Relaxed structures from a DFT study of interstitial H near the interface of HfO2/SiO2 on Si(110)

They can include metastable forms and reference structures, such as a clean host or a free molecule. Learned potentials proposed many of the starting structures, and made any amorphous part.

A periodic cell (H5Hf34O130Si122, net moment 1 μB), relaxed in r2SCAN:
291
Lattice="10.8885 0 0 0 11.549 0 -0.6497 0.8591 35.8661" pbc="T T T"
Si 2.395 5.892 0.165
Si 6.713 7.958 0.248
Si 6.75 3.956 0.348
Si 8.023 5.98 0.325
Si 1.163 7.942 0.327
Si 2.555 9.881 0.261
Si 7.886 10.031 0.311
Si 1.221 0.237 0.542
Si 6.481 0.379 0.489
Si 8.097 2.041 0.483
Si 2.567 2.156 0.453
Si 1.101 3.972 0.51
Si 3.921 5.971 2.077
Si 5.308 7.907 2.176
Si 3.89 9.803 2.23
Si 5.342 4.067 2.269
Si 9.331 5.983 2.309
Si 10.714 7.925 2.293
Si 9.316 9.86 2.251
Si 5.179 0.213 2.382
Si 10.762 0.173 2.438
Si 9.431 2.101 2.39
Si 3.916 2.181 2.363
Si 10.692 4.06 2.427
Si 2.587 5.987 4.111
Si 6.637 0.191 4.231
Si 7.987 2.122 4.243
Si 6.654 4.071 4.224
Si 8.002 5.996 4.234
Si 1.187 7.895 4.213
Si 6.616 7.896 4.16
Si 2.568 9.796 4.202
Si 7.991 9.813 4.202
Si 1.242 0.185 4.296
Si 2.54 2.156 4.264
Si 1.203 4.087 4.294
Si 5.283 0.2 6.147
Si 5.285 4.06 6.137
Si 3.913 5.978 6.093
Si 5.28 7.891 6.096
Si 3.937 9.814 6.13
Si 9.358 9.811 6.14
Si 10.723 0.192 6.157
Si 3.933 2.134 6.156
Si 9.368 2.129 6.169
Si 10.726 4.066 6.215
Si 9.362 5.986 6.155
Si 10.742 7.894 6.157
Si 6.614 7.886 8.028
Si 1.229 11.74 8.03
Si 6.636 0.202 8.069
Si 2.579 2.127 8.079
Si 8.005 2.129 8.101
Si 1.215 4.046 8.139
Si 6.64 4.048 8.066
Si 2.584 5.961 8.071
Si 7.993 5.98 8.059
Si 1.232 7.9 8.069
Si 2.589 9.82 8.071
Si 7.979 9.806 8.065
Si 9.42 5.988 9.923
Si 10.701 11.725 9.869
Si 3.901 2.133 10.031
Si 9.409 2.12 10.012
Si 5.319 4.022 10.018
Si 3.925 5.925 10.037
Si -0.134 7.912 9.978
Si 5.257 7.879 9.954
Si 3.922 9.822 10.034
Si 9.355 9.812 9.98
Si 5.28 11.75 9.992
Si -0.152 4.066 10.075
Si 1.134 11.727 11.748
Si 6.86 4.011 11.83
Si 8.101 5.984 11.821
Si 6.715 7.864 11.78
Si 2.38 2.163 11.863
Si 1.254 7.858 11.883
Si 8.039 9.815 11.949
Si 6.679 11.767 11.876
Si 8.127 2.052 11.988
Si 2.559 5.933 11.998
Si 2.527 9.836 11.966
Si 1.04 4.065 12.136
Si 5.156 0.427 13.63
Si 3.834 2.332 13.623
Si 5.377 4.085 13.56
Si 5.392 7.994 13.673
Si 4.106 9.909 13.735
Si -0.103 11.694 13.705
Si 4.075 5.995 13.822
Si 9.297 5.988 13.829
Si -0.059 7.774 13.795
Si 9.507 9.678 13.843
Si 9.261 1.886 14.114
Si 10.47 3.986 14.176
O 1.269 11.819 14.669
H 5.859 0.667 14.892
H 8.307 6.209 14.921
O 6.38 8.335 14.938
O 3.28 2.774 15.148
O 5.627 3.941 15.23
O 0.85 7.8 15.198
O 3.506 5.468 15.312
O 8.783 9.318 15.289
O 8.272 1.448 15.382
O 3.858 9.667 15.357
O 0.292 4.222 15.675
Si 4.099 4.022 15.88
Si 7.299 9.207 15.934
O 6.875 10.766 16.125
Si 1.286 11.52 16.247
O 0.447 10.145 16.418
Si 7.662 0.562 16.623
Si 0.936 8.61 16.588
Si 3.469 9.88 16.889
O 2.735 11.328 16.927
O 0.561 1.161 16.998
Si -0.08 4.488 17.22
O 2.437 8.656 17.196
O 7.212 8.433 17.332
O 9.449 5.365 17.377
O 6.598 1.422 17.507
O 4.037 3.909 17.466
O 8.85 11.624 17.616
O -0.032 7.999 17.699
O 1.113 5.234 18.025
O 10.459 3.152 18.056
O 4.569 9.879 18.074
Si 0.52 1.91 18.407
O 7.087 5.845 18.642
Si 8.676 5.721 18.731
O 1.973 2.293 19.034
Si 6.546 1.77 19.101
O 9.014 7.296 19.185
Hf 6.876 7.891 19.168
Si 10.512 7.97 19.258
O 7.363 3.117 19.389
Hf 3.729 3.629 19.403
Hf 9.166 11.11 19.479
O -0.067 0.978 19.631
Si 1.308 5.518 19.633
O 4.781 7.842 19.617
Si 4.239 9.421 19.619
O 5.038 2.012 19.699
O 7.77 9.575 19.829
O 7.301 0.554 19.921
O 2.888 5.551 19.893
O 0.627 6.957 20.011
O 10.419 9.412 19.992
O 9.025 4.96 20.119
O 2.741 9.751 20.072
O 0.617 4.35 20.512
O 5.07 4.765 20.503
O 5.248 10.033 20.718
Hf 7.023 4.5 20.761
O 6.724 6.696 21.018
Hf 1.662 1.455 21.069
O 3.05 2.919 21.201
Hf 4.483 6.605 21.373
Hf 6.94 10.701 21.536
O 9.058 11.272 21.528
O 3.203 11.968 21.723
Hf 10.127 4.662 21.942
O 3.087 7.954 21.99
O 0.738 11.198 21.995
O 6.39 3.06 22.123
O 9.569 7.403 22.105
Hf 2.493 9.985 22.082
Hf 4.588 2.055 22.206
Hf 9.999 9.41 22.228
O 8.099 4.999 22.571
O 7.832 9.176 22.586
O 5.817 11.953 22.569
O 9.476 2.856 22.684
O 1.049 2.147 22.847
O 3.392 5.605 22.794
Hf 7.742 7.102 22.806
O 0.952 8.783 22.935
O 0.538 5.541 23.04
O 5.607 7.399 23.097
Hf 10.171 0.868 23.224
Hf 1.796 6.998 23.438
O 3.774 10.018 23.725
Hf 7.617 2.9 23.763
O 3.684 3.048 23.832
O 9.81 10.485 23.898
O 8.279 0.979 23.953
O 5.963 4.755 24.477
Hf 4.915 11.697 24.458
Hf 4.002 4.933 24.554
Hf 4.916 8.53 24.585
O 6.305 10.112 24.589
Hf 1.886 2.387 24.737
O 6.024 1.917 24.777
O 8.336 6.733 24.777
O 3.317 7.152 24.854
O 0.176 1.189 25.035
O 3.081 0.822 25.241
O 2.034 4.367 25.324
O 0.661 6.874 25.395
Hf 8.256 10.585 25.355
O 7.934 3.528 25.677
Hf 7.139 5.465 26.015
O 5.863 7.128 26.012
O 9.679 9.268 26.034
Hf 9.763 7.391 26.138
O 8.852 12.047 26.494
O 4.492 9.312 26.572
O 5.203 11.866 26.578
Hf 6.393 2.321 26.739
O 3.878 5.479 26.695
Hf 1.732 5.764 26.799
O 1.608 2.095 26.928
Hf -0.151 12.084 27.024
O 7.34 9.917 27.07
Hf 3.22 0.795 27.303
O 4.357 2.55 27.388
O 6.214 4.258 27.411
O 8.524 6.226 27.374
Hf 4.454 7.439 27.443
O 1.716 10.862 27.361
O 0.06 4.777 27.554
O 2.433 7.6 27.619
Hf 5.702 10.315 27.881
O -0.158 7.483 28.032
Hf 1.119 9.081 28.272
O -0.495 1.801 28.446
Hf 4.401 4.302 28.41
O 6.845 1.464 28.465
O 2.425 4.53 28.476
O -0.485 10.487 28.518
Hf 0.867 3.2 28.596
O 5.279 8.627 28.933
Hf 9.696 5.803 29.019
O 4.934 6.165 29.02
O 4.246 11.571 29.015
O 2.295 1.737 29.538
O 8.159 4.771 29.777
O 8.177 11.328 29.832
H 1.66 1.071 29.86
Si 9.664 10.735 29.94
Si 7.379 1.174 29.956
O 0.096 4.404 30.131
O 1.801 9.069 30.063
O 4.626 3.326 30.302
Hf 4.194 1.19 30.638
O 8.347 2.307 30.551
Hf 5.388 7.342 30.608
O 9.509 9.33 30.649
O 9.705 6.839 30.7
O -0.227 11.674 30.816
O 6.098 0.951 30.925
O 7.25 7.817 30.88
Si 8.131 3.826 31.079
Si 8.797 8.034 31.273
O 4.03 8.49 31.411
Si 2.432 8.576 31.487
Si 0.01 4.002 31.724
Si 5.157 4.104 31.698
O 4.874 5.667 31.661
O 0.43 2.441 31.756
O 6.743 3.885 31.894
O 1.83 7.123 31.871
O 9.341 4.165 32.13
O 3.364 11.808 32.147
Si -0.148 0.99 32.177
O 1.089 4.775 32.633
O 1.993 9.585 32.661
O 4.377 3.158 32.791
O 9.297 1.073 32.895
O 8.79 8.295 32.869
Si 1.301 6.303 33.15
Si 2.334 11.077 33.169
O 0.939 11.888 33.161
O -0.165 6.75 33.617
Si 9.549 7.702 34.139
Si 4.334 3.089 34.427
O 2.281 6.488 34.448
Si 8.944 1.138 34.474
O 2.8 10.952 34.726
O 8.125 2.486 34.873
O 2.792 3.091 34.907
O 5.104 4.434 34.933
H 5.158 8.769 34.925
O 8.153 11.322 34.859
O 5.022 1.715 34.964
O 8.505 6.816 34.993
O 10.22 8.887 35.02
O -0.537 1.248 35.221
H -0.484 4.659 35.228

A periodic cell (H5Hf34O130Si122, charge -1), relaxed in r2SCAN:
291
Lattice="10.8885 0 0 0 11.549 0 -0.6497 0.8591 35.8661" pbc="T T T"
Si 2.38 5.829 0.189
Si 8.007 6 0.274
Si 1.153 7.885 0.336
Si 6.699 7.977 0.26
Si 2.51 9.836 0.304
Si 7.895 10.043 0.321
Si 6.752 3.962 0.37
Si 6.489 0.383 0.522
Si 8.102 2.048 0.52
Si 2.576 2.12 0.48
Si 1.222 0.211 0.598
Si 1.088 3.918 0.554
Si 3.916 5.954 2.092
Si 5.296 7.902 2.19
Si 5.351 4.064 2.299
Si 9.317 5.972 2.279
Si 10.7 7.905 2.296
Si 3.874 9.79 2.255
Si 9.312 9.849 2.267
Si 5.174 0.197 2.406
Si 9.418 2.095 2.434
Si 3.929 2.174 2.384
Si 10.745 0.168 2.475
Si 10.677 4.049 2.459
Si 2.581 5.982 4.123
Si 7.996 5.989 4.221
Si 1.175 7.886 4.218
Si 6.606 7.885 4.169
Si 2.557 9.788 4.223
Si 7.982 9.802 4.214
Si 1.236 0.181 4.32
Si 6.626 0.178 4.253
Si 7.969 2.113 4.273
Si 2.535 2.152 4.273
Si 1.197 4.084 4.313
Si 6.648 4.067 4.251
Si 3.901 5.976 6.104
Si 9.351 5.984 6.149
Si 5.27 7.887 6.105
Si 3.924 9.808 6.148
Si 9.348 9.806 6.15
Si 5.268 0.194 6.162
Si 10.713 0.189 6.174
Si 3.922 2.131 6.165
Si 9.357 2.125 6.189
Si 5.272 4.06 6.153
Si 10.715 4.063 6.228
Si 10.732 7.89 6.161
Si 6.6 7.887 8.036
Si 1.217 11.739 8.044
Si 6.621 0.201 8.082
Si 2.565 2.127 8.085
Si 7.991 2.128 8.116
Si 1.201 4.047 8.149
Si 6.627 4.05 8.075
Si 2.57 5.962 8.078
Si 7.98 5.982 8.054
Si 1.218 7.901 8.075
Si 2.576 9.82 8.086
Si 7.965 9.806 8.072
Si 9.404 5.995 9.919
Si 10.686 11.727 9.878
Si 3.886 2.136 10.034
Si 9.395 2.122 10.023
Si 5.303 4.026 10.02
Si 3.909 5.93 10.041
Si -0.149 7.918 9.98
Si 5.24 7.884 9.96
Si 9.338 9.815 9.988
Si 5.264 11.752 10.003
Si -0.171 4.072 10.078
Si 3.904 9.826 10.05
Si 6.851 4.02 11.821
Si 8.085 5.996 11.815
Si 6.697 7.875 11.785
Si 1.11 11.731 11.76
Si 2.353 2.169 11.854
Si 1.235 7.868 11.884
Si 6.664 11.771 11.885
Si 8.108 2.057 11.995
Si 2.537 5.941 11.995
Si 2.512 9.845 11.986
Si 8.027 9.821 11.958
Si 1.018 4.072 12.134
Si 5.359 4.098 13.534
Si 5.137 0.442 13.631
Si 3.814 2.343 13.601
Si 5.377 8.006 13.681
Si -0.131 11.712 13.715
Si 4.06 6.009 13.807
Si 9.278 6 13.822
Si -0.072 7.783 13.798
Si 4.091 9.923 13.761
Si 9.491 9.686 13.857
Si 9.223 1.898 14.125
Si 10.441 3.993 14.161
O 1.246 11.851 14.67
H 5.82 0.722 14.897
H 8.283 6.218 14.909
O 6.367 8.329 14.948
O 3.263 2.786 15.126
O 5.615 3.948 15.203
O 0.857 7.806 15.189
O 3.492 5.478 15.295
O 8.763 9.323 15.299
O 8.227 1.48 15.396
O 3.859 9.693 15.386
O 0.266 4.232 15.655
Si 4.089 4.031 15.85
Si 7.275 9.221 15.94
O 6.844 10.784 16.091
Si 1.257 11.538 16.247
O 0.433 10.152 16.39
Si 7.609 0.578 16.625
Si 0.928 8.621 16.579
Si 3.449 9.911 16.915
O 2.703 11.354 16.933
O 0.503 1.16 16.996
Si -0.126 4.507 17.193
O 2.419 8.681 17.208
O 9.406 5.391 17.333
O 4.037 3.917 17.433
O 7.18 8.481 17.351
O 6.521 1.405 17.519
O 8.791 11.646 17.622
O -0.058 8.012 17.672
O 10.414 3.171 18.026
O 1.066 5.264 17.985
O 4.543 9.927 18.104
Si 0.477 1.932 18.396
O 7.051 5.886 18.616
Si 8.64 5.758 18.691
O 1.937 2.314 18.995
Si 6.511 1.8 19.105
O 8.984 7.33 19.155
Hf 6.85 7.933 19.195
Si 10.481 8.001 19.232
O 7.31 3.165 19.319
Hf 3.657 3.718 19.358
Hf 9.119 11.132 19.491
O -0.11 1.01 19.626
Si 1.257 5.547 19.596
O 4.772 7.896 19.65
O 5.004 2.057 19.74
Si 4.236 9.475 19.659
O 2.841 5.579 19.83
O 7.723 9.624 19.861
O 7.26 0.609 19.96
O 0.596 6.989 19.982
O 10.388 9.446 19.953
O 9.002 4.983 20.067
O 2.741 9.812 20.113
O 0.58 4.365 20.456
O 5.03 4.784 20.49
Hf 7.006 4.55 20.714
O 5.249 10.099 20.748
O 6.72 6.718 20.997
Hf 1.619 1.46 21.066
O 2.999 2.961 21.131
Hf 4.5 6.641 21.431
O 9.039 11.292 21.519
Hf 6.924 10.76 21.615
O 3.188 12.035 21.78
Hf 10.106 4.668 21.912
Hf 4.596 2.121 21.992
O 6.402 3.066 22.037
O 3.093 7.966 21.993
O 0.733 11.199 21.971
O 9.566 7.426 22.081
Hf 2.499 9.998 22.134
Hf 10.006 9.426 22.22
O 8.083 5.023 22.516
O 7.818 9.191 22.563
O 5.67 12.018 22.59
O 9.459 2.88 22.661
O 1.022 2.167 22.807
O 3.415 5.575 22.791
Hf 7.75 7.117 22.815
O 0.957 8.782 22.93
O 0.544 5.534 22.973
O 5.621 7.404 23.085
Hf 10.148 0.884 23.223
Hf 1.791 6.977 23.445
O 3.759 2.902 23.712
Hf 7.589 2.929 23.738
O 3.797 10.019 23.735
O 8.247 0.987 23.875
O 9.797 10.488 23.868
O 5.993 4.691 24.43
Hf 4.024 4.837 24.547
Hf 4.991 11.687 24.549
Hf 4.897 8.501 24.617
O 6.312 10.13 24.561
O 6.059 1.897 24.735
Hf 1.91 2.303 24.733
O 8.344 6.738 24.747
O 3.341 7.135 24.809
O 0.192 1.144 24.991
O 3.141 0.767 25.214
O 2.071 4.292 25.248
O 0.68 6.827 25.327
Hf 8.295 10.553 25.404
O 7.969 3.529 25.635
Hf 7.151 5.442 26.029
O 5.871 7.08 25.976
O 9.75 9.24 25.994
Hf 9.805 7.359 26.116
O 8.889 12.041 26.483
O 3.882 5.423 26.622
O 4.529 9.24 26.568
O 5.335 11.826 26.572
Hf 6.438 2.346 26.712
O 1.587 2.06 26.847
Hf 1.751 5.711 26.791
O 4.395 2.605 27.042
O 7.382 9.806 27.017
Hf -0.085 12.073 27.057
O 8.581 6.154 27.33
O 1.732 10.862 27.349
Hf 3.289 0.815 27.368
O 6.214 4.281 27.398
Hf 4.467 7.32 27.447
O 0.14 4.666 27.535
O 2.463 7.584 27.573
Hf 5.743 10.197 27.899
O -0.094 7.402 27.958
Hf 1.123 9.063 28.264
Hf 4.361 4.106 28.44
O -0.383 1.747 28.515
O 6.762 1.694 28.513
O 2.449 4.636 28.464
O -0.509 10.453 28.475
Hf 1.06 3.077 28.657
O 5.407 8.476 28.895
O 4.324 11.431 28.869
Hf 9.773 5.66 28.967
O 4.874 6.026 29.008
O 2.781 2.017 29.136
O 8 11.307 29.562
O 8.286 4.569 29.712
Si 9.454 10.642 29.807
Si 7.186 1.118 29.958
O 0.213 4.35 30.111
O 1.65 8.876 30.083
O 4.726 3.339 30.321
O 9.114 9.17 30.292
H 2.441 11.382 30.438
Hf 3.912 0.976 30.601
O 9.743 6.746 30.625
Hf 5.35 7.194 30.604
O 8.197 2.142 30.685
O 5.909 12.286 30.842
O -0.559 11.45 30.892
Si 8.146 3.711 31.072
O 7.215 7.485 31.062
Si 8.767 7.891 31.185
O 3.99 8.409 31.282
Si 2.406 8.526 31.484
O 0.453 2.293 31.583
Si 0.063 3.876 31.671
Si 5.19 4.08 31.712
O 4.803 5.629 31.727
O 6.796 3.983 31.91
O 1.812 7.091 31.972
Si -0.188 0.876 32.103
O 9.4 4.031 32.083
O 3.509 11.987 32.497
O 1.101 4.657 32.64
O 9.019 8.331 32.73
O 2.123 9.589 32.651
O 4.424 3.185 32.844
O 9.335 1.141 32.94
O 0.903 11.791 33.093
Si 1.288 6.187 33.18
Si 2.369 11.1 33.184
O -0.184 6.599 33.689
Si 9.578 7.672 34.069
Si 4.331 3.076 34.447
Si 8.981 1.159 34.499
O 2.262 6.367 34.495
O 2.716 10.913 34.785
O 8.157 2.497 34.933
O 2.784 3.059 34.935
O 8.404 6.895 34.873
H 5.135 8.799 34.946
O 8.18 11.341 34.891
O 5.025 1.718 35.02
O 5.065 4.425 35.013
O 10.247 8.822 35.002
O -0.506 1.239 35.263
H -0.51 4.603 35.284

A periodic cell (H5Hf34O130Si122, charge +1), relaxed in HSE06:
291
Lattice="10.8885 0 0 0 11.549 0 -0.6497 0.8591 35.8661" pbc="T T T"
Si 2.543 9.813 0.214
Si 2.385 5.815 0.25
Si 8.015 6 0.274
Si 1.164 7.874 0.325
Si 6.709 7.973 0.279
Si 6.762 3.963 0.365
Si 7.9 10.038 0.357
Si 6.495 0.381 0.527
Si 2.599 2.114 0.489
Si 1.257 0.195 0.558
Si 8.1 2.05 0.554
Si 1.101 3.901 0.593
Si 3.929 5.948 2.12
Si 5.302 7.896 2.196
Si 3.883 9.783 2.203
Si 5.354 4.055 2.287
Si 9.333 5.965 2.268
Si 10.71 7.904 2.284
Si 9.324 9.843 2.281
Si 5.176 0.189 2.401
Si 10.775 0.15 2.448
Si 9.434 2.075 2.448
Si 3.936 2.165 2.394
Si 10.678 4.036 2.481
Si 2.584 5.976 4.134
Si 6.632 0.167 4.246
Si 6.663 4.057 4.234
Si 8.004 5.983 4.206
Si 1.184 7.882 4.206
Si 6.615 7.881 4.17
Si 2.566 9.781 4.186
Si 7.99 9.795 4.221
Si 1.247 0.172 4.307
Si 2.538 2.146 4.277
Si 7.977 2.098 4.277
Si 1.204 4.077 4.326
Si 5.271 0.186 6.148
Si 5.282 4.052 6.136
Si 3.912 5.968 6.105
Si 9.357 5.979 6.135
Si 5.277 7.881 6.102
Si 10.737 7.884 6.149
Si 3.93 9.8 6.12
Si 9.357 9.8 6.148
Si 10.718 0.181 6.162
Si 3.932 2.125 6.161
Si 9.364 2.116 6.19
Si 10.716 4.057 6.231
Si 7.984 5.976 8.038
Si 6.607 7.882 8.033
Si 1.225 11.734 8.028
Si 6.627 0.194 8.063
Si 2.569 2.123 8.075
Si 7.994 2.121 8.112
Si 1.207 4.041 8.145
Si 6.635 4.044 8.06
Si 2.574 5.955 8.071
Si 1.226 7.893 8.06
Si 2.579 9.812 8.058
Si 7.971 9.801 8.064
Si 9.412 5.99 9.899
Si 10.696 11.724 9.866
Si 3.889 2.131 10.022
Si 9.401 2.115 10.017
Si 5.302 4.022 10
Si 3.911 5.926 10.032
Si -0.141 7.912 9.966
Si 5.242 7.88 9.952
Si 3.904 9.819 10.024
Si 9.352 9.811 9.97
Si 5.261 11.746 9.973
Si -0.167 4.065 10.071
Si 6.851 4.016 11.793
Si 8.081 5.991 11.786
Si 6.701 7.874 11.776
Si 1.12 11.732 11.75
Si 6.664 11.761 11.844
Si 2.369 2.166 11.853
Si 1.237 7.862 11.877
Si 8.03 9.819 11.928
Si 8.097 2.05 11.977
Si 2.539 5.936 11.984
Si 2.511 9.84 11.959
Si 1.026 4.065 12.124
Si 5.373 4.101 13.52
Si 5.152 0.429 13.597
Si 3.839 2.342 13.598
Si 5.379 8.006 13.67
Si 4.09 9.919 13.727
Si -0.142 11.715 13.693
Si 4.07 6.005 13.789
Si 9.269 5.988 13.789
Si -0.09 7.773 13.78
Si 9.486 9.687 13.826
Si 9.211 1.895 14.106
Si 10.434 3.987 14.134
O 1.212 11.884 14.676
H 5.883 0.664 14.844
H 8.281 6.197 14.885
O 6.337 8.344 14.965
O 3.3 2.784 15.13
O 5.639 3.965 15.192
O 0.801 7.775 15.2
O 3.51 5.481 15.284
O 8.739 9.347 15.267
O 8.255 1.474 15.418
O 3.835 9.706 15.356
O 0.233 4.227 15.649
Si 4.115 4.041 15.827
Si 7.267 9.237 15.922
O 6.847 10.794 16.139
Si 1.239 11.529 16.235
O 0.421 10.142 16.357
Si 7.62 0.588 16.636
Si 0.907 8.615 16.561
Si 3.425 9.902 16.878
O 2.68 11.342 16.926
O 0.486 1.114 17.045
Si -0.135 4.5 17.18
O 2.402 8.671 17.18
O 7.188 8.498 17.347
O 4.055 3.939 17.424
O 9.405 5.391 17.365
O 6.54 1.421 17.544
O -0.059 8.054 17.704
O 8.779 11.657 17.675
O 10.42 3.168 18.028
O 1.056 5.253 17.988
O 4.501 9.912 18.093
Si 0.473 1.931 18.404
Si 8.645 5.77 18.71
O 7.054 5.893 18.655
O 1.934 2.317 19.009
Si 6.518 1.82 19.115
O 8.971 7.347 19.168
Hf 6.851 7.954 19.161
Hf 3.642 3.736 19.319
Si 10.472 8.016 19.25
O 7.308 3.184 19.352
Hf 9.117 11.161 19.52
Si 1.234 5.544 19.589
Si 4.201 9.491 19.645
O -0.112 1.042 19.671
O 4.771 7.922 19.677
O 5.007 2.082 19.754
O 2.817 5.583 19.838
O 7.7 9.648 19.892
O 7.268 0.641 20
O 0.563 6.974 19.993
O 10.363 9.449 20.006
O 8.993 5.008 20.1
O 2.712 9.808 20.134
O 0.567 4.349 20.451
O 5.007 4.797 20.495
Hf 6.987 4.581 20.713
O 5.202 10.149 20.73
O 6.692 6.725 21.017
Hf 1.605 1.519 21.072
O 2.981 2.993 21.132
Hf 4.482 6.654 21.409
Hf 6.876 10.769 21.586
O 9.029 11.291 21.591
O 3.146 12.063 21.778
Hf 10.102 4.632 21.902
Hf 4.581 2.15 21.955
O 3.082 7.983 22.024
O 6.378 3.106 22.058
O 9.529 7.479 22.076
Hf 2.466 10.018 22.137
O 0.688 11.224 22.057
Hf 9.97 9.432 22.243
O 8.093 5.028 22.55
O 7.785 9.23 22.596
O 5.643 12.064 22.594
O 9.434 2.84 22.685
O 3.405 5.595 22.822
Hf 7.726 7.156 22.799
O 1 2.184 22.851
O 0.522 5.561 22.92
O 0.93 8.789 22.944
O 5.603 7.449 23.078
Hf 10.17 0.892 23.235
Hf 1.784 6.98 23.425
O 3.748 2.889 23.742
Hf 7.57 2.977 23.728
O 3.759 10.079 23.739
O 8.238 0.978 23.928
O 9.752 10.4 24.027
O 5.979 4.727 24.429
O 6.255 10.225 24.516
Hf 4.957 11.765 24.543
Hf 3.999 4.85 24.562
Hf 4.847 8.542 24.572
O 6.069 1.942 24.761
Hf 1.914 2.306 24.781
O 8.365 6.89 24.756
O 3.317 7.201 24.814
O 0.199 1.129 25.018
Hf 8.178 10.78 25.218
O 3.155 0.78 25.307
O 2.086 4.267 25.31
O 0.652 6.668 25.303
O 7.967 3.586 25.618
O 5.843 7.103 25.944
Hf 7.164 5.522 25.973
Hf 9.89 7.374 26.1
O -0.274 9.174 26.361
O 8.881 12.046 26.506
O 4.609 9.3 26.563
O 5.442 11.852 26.6
Hf 6.46 2.421 26.716
O 3.843 5.472 26.658
O 7.537 9.703 26.816
O 1.611 2.017 26.915
Hf 1.69 5.689 26.888
Hf -0.093 12.06 27.065
O 4.418 2.597 27.163
O 6.21 4.369 27.342
O 8.644 6.159 27.275
Hf 3.324 0.791 27.433
Hf 4.47 7.392 27.419
O 1.794 10.877 27.429
O 2.478 7.65 27.549
O 0.134 4.501 27.582
Hf 5.944 10.19 27.819
O 0.077 7.074 27.878
Hf 0.983 9.069 27.907
Hf 4.402 4.205 28.409
O -0.402 1.713 28.525
O 2.457 4.549 28.504
O 6.806 1.885 28.551
O -0.5 10.469 28.551
Hf 1.059 2.996 28.743
O 5.542 8.511 28.849
Hf 9.792 5.585 28.921
O 4.89 6.1 28.988
O 4.438 11.423 28.963
O 2.7 1.782 29.252
O 7.987 11.397 29.439
O 8.256 4.67 29.776
Si 9.401 10.673 29.813
Si 7.312 1.251 29.928
O 1.181 8.524 30.096
O 0.208 4.34 30.16
O 4.679 3.306 30.308
H 0.388 7.937 30.264
O 8.881 9.259 30.303
O 9.837 6.937 30.439
Hf 4.162 1.099 30.571
O 8.366 2.222 30.644
Hf 5.334 7.22 30.574
O 6.082 0.932 30.912
O 3.757 8.364 30.947
O 10.252 11.45 30.92
Si 8.166 3.766 31.104
O 7.217 7.396 31.06
Si 8.736 7.905 31.146
Si 2.242 8.343 31.416
O 0.383 2.274 31.586
Si 0.047 3.861 31.72
Si 5.174 4.059 31.712
O 4.817 5.615 31.66
O 6.772 3.915 31.887
O 1.815 6.917 32
Si -0.278 0.881 32.131
O 9.393 4.109 32.126
O 3.304 11.718 32.07
O 1.948 9.488 32.484
O 1.103 4.559 32.718
O 9.074 8.279 32.678
O 4.412 3.133 32.821
O 9.265 1.148 32.965
O 0.852 11.75 33.038
Si 2.259 10.973 33.059
Si 1.276 6.084 33.268
O -0.207 6.532 33.675
Si 9.582 7.637 34.056
Si 8.973 1.159 34.546
Si 4.361 3.07 34.457
O 2.255 6.336 34.54
O 2.702 10.821 34.617
O 8.373 6.912 34.834
O 2.823 3.073 34.947
H 5.162 8.806 34.949
O 8.193 11.335 34.927
O 5.045 1.697 34.994
O 8.171 2.5 34.973
O 5.131 4.414 34.952
O -0.601 8.778 34.957
O -0.472 1.238 35.219
H -0.483 4.609 35.309
